Relaxed structures: Fm-3m PbTe(100) on F-43m InSb(100)

2 cells of PbTe(100) on 2 of InSb(100), with [010] along [001]; the film is strained by +0.3% and +0.3% in the plane and +0.2% along its normal. The learned potential PET-MAD placed the film on the substrate, for up to three pairs of terminations. DFT then relaxed up to 6 Å on each side of the interface, with the rest of the substrate held and the rest of the film rigid, and the same atoms of each slab alone.

The interface (14 In, 14 Pb, 14 Sb and 14 Te atoms), relaxed in r2SCAN+rVV10:
56
Lattice="4.6157 4.6157 0 -4.6157 4.6157 0 0 0 56" pbc="T T F"
Sb -0.364 2.307 6.833
Sb 0.401 6.923 6.835
In -2.288 6.902 6.858
In -4.61 4.614 8.53
In 0.002 4.613 8.528
Sb -2.303 4.629 10.187
Sb 2.312 4.602 10.184
In -2.308 2.308 11.8
In 2.308 2.308 11.8
Sb 0 2.308 13.432
Sb 0 6.923 13.432
In 0 0 15.064
In 0 4.616 15.064
Sb -2.308 4.616 16.695
Sb 2.308 4.616 16.695
In -2.308 2.308 18.327
In 2.308 2.308 18.327
Sb 0 2.308 19.959
Sb 0 6.923 19.959
In 0 0 21.591
In 0 4.616 21.591
Sb -2.292 4.619 23.217
Sb 2.291 4.619 23.217
In 2.305 2.311 24.856
In 2.303 6.927 24.855
Sb -0.004 1.935 26.5
Sb -0.004 7.306 26.501
In -0.003 4.621 27.234
Te -2.113 4.62 29.578
Te 2.101 4.62 29.579
Pb -0.005 2.039 29.68
Pb -0.006 7.202 29.682
Te -0.014 2.267 32.937
Pb -2.198 4.618 32.891
Pb 2.171 4.619 32.892
Te -0.014 6.97 32.937
Pb -0.017 2.303 36.153
Te -2.325 4.611 36.153
Te 2.291 4.611 36.153
Pb -0.017 6.919 36.153
Te -0.017 2.303 39.414
Pb -2.325 4.611 39.414
Pb 2.291 4.611 39.414
Te -0.017 6.919 39.414
Pb -0.017 2.303 42.674
Te -2.325 4.611 42.674
Te 2.291 4.611 42.674
Pb -0.017 6.919 42.674
Te -0.017 2.299 45.967
Te -0.017 6.914 45.967
Pb -2.321 4.612 46.065
Pb 2.294 4.612 46.065
Pb -0.022 2.314 49.038
Pb -0.022 6.93 49.038
Te -2.329 4.613 49.185
Te 2.287 4.613 49.185

The strained slab of Fm-3m PbTe(100) alone (14 Pb and 14 Te atoms), relaxed in r2SCAN+rVV10:
28
Lattice="4.6157 4.6157 0 -4.6157 4.6157 0 0 0 33.6" pbc="T T F"
Te -2.35 4.609 7.03
Te 2.266 4.609 7.03
Pb -0.045 2.305 7.178
Pb -0.046 6.921 7.178
Te -0.039 2.296 10.249
Pb -2.344 4.609 10.154
Pb 2.271 4.609 10.154
Te -0.039 6.912 10.249
Pb -0.039 2.299 13.538
Te -2.347 4.606 13.538
Te 2.268 4.606 13.538
Pb -0.039 6.914 13.538
Te -0.039 2.299 16.799
Pb -2.347 4.606 16.799
Pb 2.268 4.606 16.799
Te -0.039 6.914 16.799
Pb -0.039 2.299 20.059
Te -2.347 4.606 20.059
Te 2.268 4.606 20.059
Pb -0.039 6.914 20.059
Te -0.04 2.294 23.352
Pb -2.344 4.608 23.45
Pb 2.272 4.608 23.45
Te -0.04 6.91 23.352
Pb -0.045 2.31 26.422
Pb -0.045 6.926 26.422
Te -2.352 4.608 26.57
Te 2.264 4.608 26.57

The interface (14 In, 14 Pb, 14 Sb and 14 Te atoms), relaxed in r2SCAN+rVV10:
56
Lattice="4.6157 4.6157 0 -4.6157 4.6157 0 0 0 60.48" pbc="T T F"
Sb 0.006 2.305 7.31
In 0.005 0.554 9.417
In 0.006 4.045 9.421
Sb -2.301 4.619 10.946
Sb 2.311 4.62 10.948
In -2.288 6.929 12.606
In 2.287 6.929 12.605
Sb 0 2.308 14.228
Sb 0 6.923 14.228
In 0 0 15.86
In 0 4.616 15.86
Sb -2.308 4.616 17.492
Sb 2.308 4.616 17.492
In -2.308 2.308 19.124
In 2.308 2.308 19.124
Sb 0 2.308 20.756
Sb 0 6.923 20.756
In 0 0 22.388
In 0 4.616 22.388
Sb -2.308 4.616 24.02
Sb 2.308 4.616 24.02
In 2.305 2.314 25.635
In 2.306 6.91 25.682
Sb 0.029 2.433 27.309
Sb -0.033 7.049 27.307
In -4.056 4.764 28.877
In -0.565 4.765 28.877
Sb -2.31 4.043 30.908
Te 0.041 3.56 33.544
Te -0.052 8.175 33.543
Pb -2.314 5.931 33.577
Pb 2.298 5.951 33.657
Pb 0.017 3.581 36.719
Te 2.303 5.9 36.743
Pb -0.027 8.197 36.718
Te -2.313 5.855 36.798
Te -0.005 3.58 40.037
Pb -2.312 5.888 40.037
Pb 2.303 5.888 40.037
Te -0.005 8.196 40.037
Pb -0.005 3.58 43.297
Te -2.312 5.888 43.297
Te 2.303 5.888 43.297
Pb -0.005 8.196 43.297
Te -0.005 3.58 46.558
Pb -2.312 5.888 46.558
Pb 2.303 5.888 46.558
Te -0.005 8.196 46.558
Pb -0.001 3.582 49.948
Te -2.313 5.884 49.85
Te 2.303 5.884 49.85
Pb -0.001 8.197 49.948
Pb -2.318 5.899 52.921
Pb 2.298 5.899 52.921
Te -0.009 3.582 53.068
Te -0.009 8.198 53.068
